Relaxed surfaces of PdRhIn2 (Fm-3m)

Miller indices refer to the conventional cell with roughly a = 6.5 Å. A slab's termination, or an adsorbate's site, needn't be the most stable one. Unless it was free, the lattice is the bulk crystal's, which may come from another functional.

A (110) slab (8 In, 4 Pd and 4 Rh atoms), relaxed in RPBE:
16
Lattice="4.6668 0 0 0 6.5999 0 0 0 21.3403" pbc="T T F"
In 2.333 1.684 6.996
In 2.333 4.915 6.996
Pd 0 0 7.265
Rh 0 3.3 7.345
In 0 1.645 9.492
In 0 4.955 9.492
Rh 2.333 0 9.571
Pd 2.333 3.3 9.558
Pd 0 0 11.783
In 2.333 1.655 11.848
Rh 0 3.3 11.769
In 2.333 4.945 11.848
Rh 2.333 0 13.996
Pd 2.333 3.3 14.075
In 0 1.615 14.344
In 0 4.984 14.344

A (110) slab with C added as an adsorbate (1 C, 16 In, 8 Pd and 8 Rh atoms), relaxed in RPBE with the first 16 atoms held:
33
Lattice="4.6668 6.5999 0 -4.6668 6.5999 0 0 0 21.3403" pbc="T T F"
In -2.333 4.915 5.746
In 2.333 4.915 5.746
In -2.333 8.284 5.746
In 2.333 8.284 5.746
Pd 0 0 6.015
Pd 0 6.6 6.015
Rh 0 3.3 6.095
Rh 0 9.9 6.095
In 0 1.645 8.242
In 0 4.955 8.242
In 0 8.245 8.242
In 0 11.555 8.242
Pd -2.333 3.3 8.308
Pd 2.333 3.3 8.308
Rh -2.333 6.6 8.321
Rh 2.333 6.6 8.321
Rh -0.02 3.31 10.539
Rh 0.02 9.909 10.539
In -2.333 4.932 10.629
In 2.333 4.953 10.563
Pd -4.622 6.589 10.573
Pd -0.045 6.589 10.573
In 2.333 8.233 10.58
In -2.333 8.278 10.55
Rh 2.333 6.595 12.743
Pd -2.333 9.846 12.802
Rh -2.333 6.773 12.903
Pd 2.333 9.671 12.982
In 0.139 4.938 13.08
In -0.139 11.538 13.08
In -0.01 1.587 13.169
In 0.01 8.187 13.169
C -2.333 4.996 13.383

A (110) slab with C added as an adsorbate (1 C, 16 In, 8 Pd and 8 Rh atoms), relaxed in RPBE with the first 16 atoms held:
33
Lattice="4.6668 6.5999 0 -4.6668 6.5999 0 0 0 21.3403" pbc="T T F"
In -2.333 4.915 5.746
In 2.333 4.915 5.746
In -2.333 8.284 5.746
In 2.333 8.284 5.746
Pd 0 0 6.015
Pd 0 6.6 6.015
Rh 0 3.3 6.095
Rh 0 9.9 6.095
In 0 1.645 8.242
In 0 4.955 8.242
In 0 8.245 8.242
In 0 11.555 8.242
Pd -2.333 3.3 8.308
Pd 2.333 3.3 8.308
Rh -2.333 6.6 8.321
Rh 2.333 6.6 8.321
Pd 0 0 10.487
Rh 0 3.205 10.493
Pd 0 6.6 10.526
Rh 0 9.995 10.493
In -2.291 4.927 10.636
In 2.291 4.927 10.636
In -2.291 8.272 10.636
In 2.291 8.272 10.636
C 0 6.6 12.694
Rh -1.863 6.6 12.824
Rh 1.863 6.6 12.824
In 0 1.528 12.948
Pd -2.333 3.3 12.884
Pd 2.333 3.3 12.884
In 0 11.672 12.948
In 0 4.459 13.781
In 0 8.741 13.781

A (110) slab with CH3 added as an adsorbate (1 C, 3 H, 16 In, 8 Pd and 8 Rh atoms), relaxed in RPBE with the first 16 atoms held:
36
Lattice="4.6668 6.5999 0 -4.6668 6.5999 0 0 0 21.3403" pbc="T T F"
In -2.333 4.915 5.746
In 2.333 4.915 5.746
In -2.333 8.284 5.746
In 2.333 8.284 5.746
Pd 0 0 6.015
Pd 0 6.6 6.015
Rh 0 3.3 6.095
Rh 0 9.9 6.095
In 0 1.645 8.242
In 0 4.955 8.242
In 0 8.245 8.242
In 0 11.555 8.242
Pd -2.333 3.3 8.308
Pd 2.333 3.3 8.308
Rh -2.333 6.6 8.321
Rh 2.333 6.6 8.321
Rh 0.005 3.3 10.519
Pd -4.643 6.6 10.529
Pd -0.026 6.6 10.536
Rh 0.005 9.9 10.519
In 2.335 4.944 10.576
In -2.331 4.952 10.62
In -2.331 8.248 10.62
In 2.335 8.256 10.576
Rh 2.348 6.6 12.718
Pd -2.322 3.292 12.807
Pd -2.322 9.908 12.807
In -0.017 1.627 13.031
In 0.042 4.979 13.042
Rh -2.316 6.6 12.958
In 0.042 8.221 13.042
In -0.017 11.573 13.031
C -2.419 6.6 15.119
H -1.919 5.703 15.501
H -3.456 6.6 15.478
H -1.919 7.496 15.501

A (110) slab with CH3 added as an adsorbate (1 C, 3 H, 16 In, 8 Pd and 8 Rh atoms), relaxed in RPBE with the first 16 atoms held:
36
Lattice="4.6668 6.5999 0 -4.6668 6.5999 0 0 0 21.3403" pbc="T T F"
In -2.333 4.915 5.746
In 2.333 4.915 5.746
In -2.333 8.284 5.746
In 2.333 8.284 5.746
Pd 0 0 6.015
Pd 0 6.6 6.015
Rh 0 3.3 6.095
Rh 0 9.9 6.095
In 0 1.645 8.242
In 0 4.955 8.242
In 0 8.245 8.242
In 0 11.555 8.242
Pd -2.333 3.3 8.308
Pd 2.333 3.3 8.308
Rh -2.333 6.6 8.321
Rh 2.333 6.6 8.321
Rh 0.01 3.301 10.531
Pd -4.663 6.599 10.527
Pd 0 6.6 10.526
Rh -0.009 9.901 10.533
In 2.335 4.923 10.618
In -2.332 4.95 10.581
In 2.335 8.248 10.579
In -2.332 8.283 10.625
Rh -2.328 6.599 12.731
Rh 2.339 6.603 12.728
Pd -2.326 3.29 12.804
In -0.018 1.618 13.03
In -0.032 4.978 13.03
In 0.03 8.22 13.03
In 0.043 11.576 13.032
Pd 2.34 3.333 13.083
C 2.312 3.411 15.244
H 1.36 3.008 15.606
H 2.426 4.451 15.565
H -1.53 9.4 15.624
